Relaxed structures from a DFT study of interstitial H in amorphous Ga2O3

They can include metastable forms and reference structures, such as a clean host or a free molecule. Learned potentials proposed many of the starting structures, and made any amorphous part.

A periodic cell (72 Ga, 1 H and 108 O atoms, charge -1), relaxed in r2SCAN:
181
Lattice="12.9124 0 0 0 12.9124 0 0 0 12.9124" pbc="T T T"
O 5.049 3.073 0.071
O 4.14 7.122 0.109
Ga 0.301 3.361 0.721
O 0.407 8.717 0.804
Ga 7.873 2.18 0.912
O 11.338 3.413 0.929
Ga 3.696 9.033 0.946
O 0.894 1.658 0.951
O 7.004 0.577 1.098
O 7.409 10.378 1.083
Ga 8.201 12.054 1.078
O 9.323 5.244 1.166
O 11.573 6.276 1.337
Ga 0.919 10.447 1.266
O 2.785 10.582 1.405
O 4.574 5.105 1.548
Ga 7.53 5.242 1.488
Ga 0.514 6.604 1.451
Ga 10.894 0.356 1.576
O 0.325 12.176 1.616
Ga 3.672 12.192 1.643
O 9.948 11.67 1.741
O 9.387 1.513 1.823
O 1.042 4.714 1.761
Ga 5.105 3.343 1.947
O 7.048 3.495 1.928
O 5.236 8.834 2.032
Ga 4.736 6.924 2.078
O 2.815 7.767 2.13
O 4.849 1.476 2.258
Ga 10.754 4.678 2.258
O 6.798 6.582 2.478
O 5.197 11.688 2.538
Ga 0.825 0.838 2.677
Ga 6.405 10.189 2.73
O 2.648 0.212 2.899
Ga 6.314 0.343 2.874
O 11.806 1.021 2.993
O 7.713 11.877 3.133
O 0.952 10.019 3.231
O 0.386 7.153 3.253
Ga 9.365 11.037 3.428
O 9.625 3.698 3.529
Ga 1.754 8.373 3.468
Ga 9.08 1.966 3.615
Ga 0.833 4.363 3.585
O 8.53 9.439 3.644
O 1.232 2.554 3.701
O 4.165 3.403 3.7
O 11.967 4.885 3.728
Ga 3.781 1.509 3.824
O 7.314 1.634 3.906
O 4.607 6.505 3.961
O 9.782 6.386 4.115
Ga 11.741 6.751 4.239
Ga 6.422 6.41 4.258
Ga 1.437 11.276 4.48
O 10.873 11.354 4.485
O 5.337 0.379 4.625
Ga 3.742 4.969 4.566
O 11.057 8.508 4.555
O 5.909 10.21 4.633
O 0.624 12.894 4.554
Ga 11.628 0.27 4.748
O 1.936 5.318 4.732
Ga 9.148 8.069 4.655
O 9.863 0.921 4.907
Ga 9.105 4.819 4.859
O 7.255 4.901 4.877
O 3.165 10.804 4.958
Ga 4.809 11.626 5.098
O 7.236 7.682 5.278
O 2.234 8.12 5.262
Ga 1.265 1.831 5.433
O 3.012 1.173 5.48
Ga 11.616 9.973 5.482
Ga 6.688 1.366 5.654
O 12.347 1.786 5.796
O 0.434 10.483 5.869
O 12.471 6.437 6.017
Ga 6.412 9.125 6.024
O 4.766 4.983 6.109
O 7.929 2.771 6.221
Ga 1.426 6.695 6.182
Ga 3.103 9.427 6.243
Ga 6.358 4.017 6.335
O 9.984 4.612 6.491
O 7.678 0.081 6.629
O 5.394 2.368 6.59
O 9.368 7.745 6.588
Ga 9.463 0.535 6.662
O 1.895 2.991 6.776
H 8.525 7.371 6.881
O 4.724 8.768 6.858
O 5.021 11.837 6.983
O 10.937 12.377 6.964
Ga 3.58 2.118 7.101
Ga 11.488 5.428 7.207
O 7.473 10.044 7.2
O 11.602 9.388 7.292
Ga 11.959 2.388 7.437
O 2.391 5.756 7.432
Ga 8.782 3.633 7.62
Ga 6.76 11.707 7.601
O 10.08 1.991 7.735
O 1.173 8.107 7.722
Ga 0.576 9.898 7.658
O 2.458 10.437 7.654
O 7.268 4.796 7.76
Ga 4.256 5.521 7.842
O 12.528 4.087 7.878
Ga 10.484 8.168 8.011
O 3.122 0.709 8.256
Ga 1.624 4.161 8.255
Ga 3.582 11.763 8.416
O 3.707 3.721 8.47
O 10.806 6.41 8.637
Ga 11.768 12.512 8.588
Ga 4.881 8.933 8.74
O 12.534 1.293 8.768
O 0.046 11.152 9.006
O 6.548 8.375 9.136
Ga 6.311 5.581 9.271
Ga 1.788 7.536 9.35
Ga 7.824 9.687 9.294
O 7.522 11.614 9.256
O 9.355 3.771 9.363
O 9.531 8.842 9.36
O 4.772 10.646 9.363
O 1.549 2.914 9.635
Ga 9.922 1.768 9.675
O 1.299 5.805 9.75
O 3.571 7.97 9.692
O 8.155 1.369 9.811
Ga 9.674 5.507 9.9
O 10.479 12.834 9.872
Ga 2.401 0.962 10.018
O 6.035 3.792 10.142
O 7.978 6.164 10.061
O 2.89 12.047 10.218
Ga 4.168 3.496 10.252
Ga 0.026 2.382 10.522
O 0.797 8.778 10.493
Ga 7.26 2.638 10.819
Ga 0.124 10.525 10.752
Ga 7.338 12.635 10.834
O 3.771 1.837 10.861
O 11.115 2.473 10.918
O 5.44 6.276 10.859
O 0.857 0.838 11.12
Ga 9.921 8.934 11.244
O 8.398 10.022 11.15
O 11.185 10.45 11.289
Ga 4.19 11.257 11.297
O 6.324 1.171 11.446
Ga 1.598 5.106 11.412
Ga 4.551 7.893 11.375
O 3.388 4.671 11.475
O 10.421 5.196 11.548
O 6.041 11.441 11.641
Ga 10.405 12.105 11.572
Ga 7.29 6.868 11.666
O 11.305 7.75 11.726
O 0.431 3.757 11.862
O 6.276 8.383 11.943
Ga 0.156 8.011 12.046
O 3.846 9.575 12.043
O 8.538 2.894 12.245
O 8.712 12.474 12.168
Ga 10.331 3.509 12.267
O 8.908 7.615 12.339
Ga 6.958 9.979 12.291
O 0.833 11.193 12.264
Ga 4.748 1.372 12.395
O 1.07 6.485 12.547
Ga 4.852 5.255 12.578
O 11.435 0.253 12.726
Ga 0.443 0.077 12.771
O 6.781 5.461 12.763
O 3.887 12.711 12.799
Ga 10.31 6.53 12.902

A periodic cell (72 Ga, 1 H and 108 O atoms, charge -1), relaxed in HSE06:
181
Lattice="12.9124 0 0 0 12.9124 0 0 0 12.9124" pbc="T T T"
O 5.023 3.071 0.072
O 4.142 7.131 0.105
Ga 0.289 3.363 0.714
O 0.414 8.721 0.807
O 0.865 1.66 0.946
Ga 7.888 2.187 0.929
O 11.329 3.439 0.916
Ga 3.71 9.041 0.949
O 7.037 0.581 1.111
O 7.405 10.375 1.077
Ga 8.199 12.042 1.076
O 9.31 5.262 1.176
O 11.55 6.285 1.341
Ga 0.932 10.445 1.261
O 2.794 10.588 1.394
O 4.584 5.116 1.543
Ga 7.517 5.251 1.482
Ga 0.482 6.585 1.453
Ga 10.885 0.363 1.573
O 0.351 12.173 1.605
Ga 3.675 12.199 1.633
O 9.404 1.536 1.836
O 1.021 4.708 1.764
O 9.94 11.683 1.751
Ga 5.104 3.349 1.937
O 7.044 3.503 1.918
O 5.252 8.838 2.023
Ga 4.738 6.93 2.088
O 2.85 7.785 2.146
O 4.887 1.488 2.27
Ga 10.742 4.688 2.256
O 6.791 6.578 2.486
O 5.201 11.701 2.521
Ga 0.833 0.834 2.665
Ga 6.391 10.205 2.722
O 2.665 0.258 2.862
Ga 6.326 0.341 2.876
O 11.815 1 2.984
O 7.706 11.856 3.132
O 0.39 7.15 3.245
O 0.976 10.011 3.229
Ga 9.366 11.035 3.43
O 9.627 3.706 3.538
Ga 1.76 8.362 3.465
Ga 9.095 1.972 3.63
Ga 0.827 4.362 3.587
O 1.201 2.555 3.708
O 4.141 3.408 3.678
O 11.965 4.897 3.719
O 8.553 9.437 3.654
Ga 3.799 1.512 3.812
O 7.335 1.618 3.912
O 4.615 6.495 3.966
O 9.791 6.392 4.129
Ga 11.749 6.754 4.245
Ga 6.427 6.416 4.265
Ga 1.431 11.254 4.492
O 10.866 11.355 4.499
O 0.64 12.879 4.526
O 5.349 0.371 4.625
Ga 3.741 4.965 4.561
O 11.069 8.506 4.571
O 5.898 10.216 4.628
Ga 11.642 0.261 4.729
O 1.937 5.316 4.727
Ga 9.16 8.071 4.659
O 9.886 0.928 4.915
Ga 9.106 4.829 4.864
O 7.26 4.915 4.896
O 3.164 10.812 4.971
Ga 4.808 11.631 5.115
O 7.235 7.693 5.278
O 2.227 8.12 5.268
Ga 1.276 1.816 5.423
O 3.023 1.172 5.462
Ga 11.605 9.975 5.499
Ga 6.696 1.364 5.653
O 12.371 1.725 5.822
O 0.422 10.483 5.876
O 12.478 6.427 6.021
Ga 6.411 9.136 6.017
O 4.759 4.968 6.106
O 7.926 2.774 6.22
Ga 1.428 6.691 6.188
Ga 3.102 9.427 6.245
Ga 6.358 4.015 6.34
O 9.982 4.614 6.491
O 7.687 0.09 6.635
O 5.395 2.363 6.577
O 9.358 7.759 6.59
Ga 9.473 0.525 6.661
O 1.907 2.969 6.767
H 8.512 7.392 6.87
O 4.724 8.78 6.857
O 5.029 11.841 6.992
O 10.912 12.347 6.994
Ga 3.587 2.1 7.092
Ga 11.489 5.419 7.208
O 7.468 10.056 7.191
O 11.606 9.372 7.297
Ga 11.961 2.367 7.44
O 2.38 5.736 7.432
Ga 8.783 3.632 7.614
O 2.453 10.445 7.646
Ga 6.77 11.714 7.599
O 10.084 1.982 7.734
O 1.188 8.111 7.731
Ga 0.577 9.895 7.66
O 12.533 4.071 7.849
O 7.261 4.775 7.77
Ga 4.246 5.5 7.837
Ga 10.476 8.165 8.012
Ga 1.627 4.134 8.234
O 3.123 0.703 8.252
Ga 3.579 11.76 8.418
O 3.703 3.708 8.47
O 10.797 6.406 8.627
Ga 11.757 12.501 8.599
Ga 4.885 8.934 8.736
O 12.517 1.282 8.782
O 0.034 11.138 9.01
O 6.554 8.389 9.123
O 9.376 3.773 9.345
Ga 6.305 5.569 9.275
Ga 7.825 9.694 9.294
O 7.513 11.617 9.258
Ga 1.79 7.548 9.364
O 9.532 8.847 9.359
O 4.76 10.64 9.362
O 1.536 2.908 9.622
Ga 9.926 1.767 9.673
O 3.575 7.979 9.694
O 8.161 1.377 9.831
O 1.304 5.826 9.764
Ga 9.666 5.505 9.892
O 10.479 12.838 9.886
Ga 2.406 0.965 10.014
O 7.971 6.157 10.056
O 6.035 3.789 10.155
O 2.906 12.06 10.217
Ga 4.168 3.506 10.253
Ga 0.027 2.378 10.528
O 0.788 8.773 10.509
O 3.771 1.847 10.85
Ga 7.254 2.632 10.834
Ga 0.108 10.513 10.755
Ga 7.337 12.633 10.838
O 11.114 2.479 10.917
O 5.435 6.278 10.855
O 0.868 0.846 11.127
O 8.394 10.018 11.145
Ga 9.916 8.933 11.242
O 11.174 10.449 11.288
Ga 4.194 11.254 11.293
Ga 1.597 5.114 11.413
Ga 4.549 7.898 11.374
O 6.322 1.166 11.452
O 3.386 4.678 11.474
O 10.4 5.203 11.546
O 6.042 11.437 11.633
Ga 10.401 12.101 11.575
Ga 7.282 6.869 11.655
O 11.297 7.759 11.744
O 0.44 3.757 11.858
O 6.276 8.388 11.919
O 3.856 9.58 12.048
Ga 0.148 8.007 12.06
O 8.708 12.455 12.168
O 8.535 2.898 12.254
Ga 10.325 3.515 12.256
O 8.9 7.615 12.325
Ga 6.958 9.978 12.286
O 0.817 11.193 12.254
Ga 4.739 1.379 12.383
Ga 4.843 5.276 12.577
O 1.05 6.478 12.56
O 11.432 0.24 12.732
Ga 0.438 0.073 12.767
O 6.77 5.476 12.762
O 3.899 12.717 12.795
Ga 10.293 6.534 12.902

A periodic cell (72 Ga and 108 O atoms), relaxed in r2SCAN:
180
Lattice="12.9124 0 0 0 12.9124 0 0 0 12.9124" pbc="T T T"
Ga 10.282 6.524 0.001
O 4.69 3.152 0.205
O 4.122 6.92 0.173
Ga 0.274 3.319 0.712
O 0.396 8.858 0.793
Ga 7.92 2.021 0.89
O 11.316 3.391 0.939
O 0.91 1.637 0.99
Ga 8.255 11.95 1.045
O 7.013 0.433 1.126
O 9.234 5.149 1.066
O 7.484 10.279 1.055
Ga 7.423 5.141 1.337
Ga 0.872 10.544 1.317
O 11.47 6.251 1.401
Ga 0.418 6.421 1.4
O 2.663 10.989 1.531
Ga 11.01 0.21 1.636
O 0.094 12.227 1.649
Ga 4.054 9.797 1.689
Ga 3.67 12.568 1.739
O 9.399 1.371 1.83
O 6.965 3.378 1.764
O 1.04 4.631 1.757
O 4.478 5.068 1.812
O 9.977 11.574 1.764
Ga 5.072 3.238 2.052
Ga 4.705 7.037 2.081
O 5.552 8.801 2.162
O 4.792 1.317 2.268
Ga 10.637 4.612 2.257
O 3.1 8.226 2.262
O 6.796 6.489 2.376
O 5.083 11.49 2.373
Ga 0.732 0.844 2.769
Ga 6.307 0.146 2.871
Ga 6.811 9.969 2.928
O 2.555 0.31 3.05
O 11.739 1.011 3.106
O 0.482 7.093 3.139
O 7.719 11.712 3.171
O 0.888 10.058 3.261
Ga 1.736 8.431 3.425
O 9.54 3.6 3.482
Ga 9.454 10.939 3.461
Ga 9.053 1.838 3.615
Ga 0.771 4.274 3.568
O 11.934 4.854 3.669
O 8.572 9.331 3.67
O 1.186 2.512 3.767
O 4.252 3.277 3.781
O 7.266 1.485 3.887
Ga 3.798 1.431 3.992
O 9.75 6.305 4.001
O 4.648 6.572 3.973
Ga 11.735 6.743 4.075
Ga 6.48 6.423 4.177
Ga 3.817 4.971 4.38
O 11.091 8.496 4.375
Ga 1.475 11.261 4.543
O 5.277 0.201 4.55
O 1.991 5.214 4.607
O 10.877 11.266 4.579
O 5.964 10.124 4.727
O 0.584 12.858 4.663
O 7.169 4.828 4.781
Ga 9.022 4.769 4.781
Ga 9.203 7.941 4.795
Ga 11.578 0.204 4.881
O 9.782 0.813 4.947
O 3.158 10.62 4.987
O 2.174 8.052 5.223
Ga 4.774 11.461 5.169
O 7.292 7.628 5.29
Ga 1.195 1.758 5.495
Ga 11.695 9.825 5.471
O 2.955 1.119 5.605
Ga 6.641 1.198 5.664
O 12.264 1.809 5.785
Ga 1.401 6.531 5.89
O 12.469 6.455 5.86
O 0.465 10.433 5.884
O 4.709 4.957 6.033
Ga 6.381 8.988 6.131
O 7.833 2.679 6.174
Ga 6.274 3.9 6.205
O 9.878 4.501 6.403
O 5.31 2.274 6.468
O 9.796 7.361 6.503
Ga 2.95 9.272 6.454
Ga 9.375 0.439 6.708
O 7.61 12.879 6.711
O 1.794 2.921 6.856
O 4.663 8.627 6.947
O 5.017 12.017 6.942
Ga 11.154 5.722 6.99
O 10.994 12.473 6.973
Ga 3.529 2.058 7.183
Ga 11.764 2.533 7.335
O 11.676 9.37 7.326
O 7.473 9.964 7.25
O 2.169 5.714 7.351
Ga 8.705 3.556 7.553
O 12.278 4.269 7.638
Ga 3.958 5.343 7.639
O 2.449 10.687 7.608
O 9.967 1.978 7.736
O 7.169 4.694 7.657
Ga 0.593 10.053 7.715
Ga 6.624 11.553 7.75
O 1.53 8.386 7.774
Ga 1.211 4.24 8.027
Ga 10.427 8.192 7.983
O 3.124 0.663 8.382
O 3.858 3.628 8.372
Ga 3.745 11.696 8.414
Ga 11.839 12.697 8.583
O 12.525 1.539 8.713
O 10.782 6.419 8.702
O 4.949 6.295 8.803
Ga 5.022 8.682 8.851
O 5.119 10.556 9.006
O 0.067 11.315 9.06
Ga 6.548 5.499 9.165
O 6.733 8.247 9.195
Ga 7.869 9.68 9.306
O 7.642 11.628 9.294
O 9.19 3.779 9.351
O 9.611 8.937 9.379
Ga 1.861 7.845 9.496
Ga 9.883 1.826 9.682
O 1.404 3.561 9.686
O 8.112 1.382 9.846
O 1.194 6.226 9.814
O 10.527 0.024 9.861
Ga 9.714 5.481 9.888
Ga 2.525 0.729 10.14
O 3.605 8.286 10.099
Ga 4.133 3.609 10.169
O 6.027 3.931 10.227
O 7.959 6.087 10.193
O 3.168 11.906 10.304
Ga 0.058 2.505 10.434
O 0.767 8.961 10.595
O 3.703 1.962 10.822
Ga 7.283 2.72 10.817
Ga 0.078 10.66 10.813
Ga 7.349 12.675 10.838
O 11.118 2.564 10.865
O 0.919 0.949 11.04
Ga 1.517 5.106 11.191
O 8.354 9.943 11.201
O 3.418 4.86 11.333
Ga 9.949 8.996 11.271
O 11.168 10.539 11.344
O 6.326 1.28 11.538
O 10.421 5.207 11.551
O 6.074 11.459 11.643
Ga 10.416 12.209 11.554
Ga 4.224 11.429 11.711
Ga 7.343 6.9 11.759
O 11.274 7.801 11.809
Ga 4.287 8.19 11.829
O 6.149 8.288 11.829
O 0.42 3.772 11.896
Ga 0.151 8.06 12.095
O 8.719 12.491 12.16
Ga 4.7 1.532 12.331
O 8.546 2.873 12.256
Ga 10.332 3.513 12.277
Ga 6.894 9.905 12.3
O 0.892 11.378 12.255
O 8.874 7.623 12.434
O 6.513 5.475 12.628
O 1.003 6.474 12.556
O 4.104 9.834 12.628
O 11.421 0.355 12.717
O 3.827 0.007 12.827
Ga 0.415 0.188 12.76
Ga 4.571 5.095 12.835
